Relaxed structures: P63/mmc C(0001) on P63/mmc Co(0001)

1 cell of C(0001) on 1 of Co(0001), with [2-1-10] along [11-20]; the film is strained by +0.4% and +0.4% in the plane and +0.3% along its normal. The learned potential PET-MAD placed the film on the substrate, for up to three pairs of terminations. DFT then relaxed up to 6 Å on each side of the interface, with the rest of the substrate held and the rest of the film rigid, and the same atoms of each slab alone.

The interface (C8Co6), relaxed in r2SCAN+rVV10:
14
Lattice="2.4663 0 0 -1.2331 2.1358 0 0 0 35.84" pbc="T T F"
Co 0 1.424 6.738
Co 1.233 0.712 8.74
Co 0 1.424 10.741
Co 1.244 0.706 12.704
Co 0.002 1.423 14.753
Co 1.252 0.701 16.676
C 1.84 0.361 18.846
C 0.618 1.067 18.845
C 2.39 0.081 22.144
C -0.078 1.506 22.143
C -0.063 0.11 25.564
C 1.171 0.822 25.564
C 2.391 0.108 29.066
C -0.075 1.532 29.066

The strained slab of P63/mmc C(0001) alone (C8), relaxed in r2SCAN+rVV10:
8
Lattice="2.4663 0 0 -1.2331 2.1358 0 0 0 24" pbc="T T F"
C 2.36 0.103 6.804
C 1.13 0.813 6.804
C 2.374 0.136 10.271
C -0.095 1.562 10.271
C -0.061 0.11 13.74
C 1.172 0.822 13.739
C 2.393 0.109 17.241
C -0.073 1.533 17.241
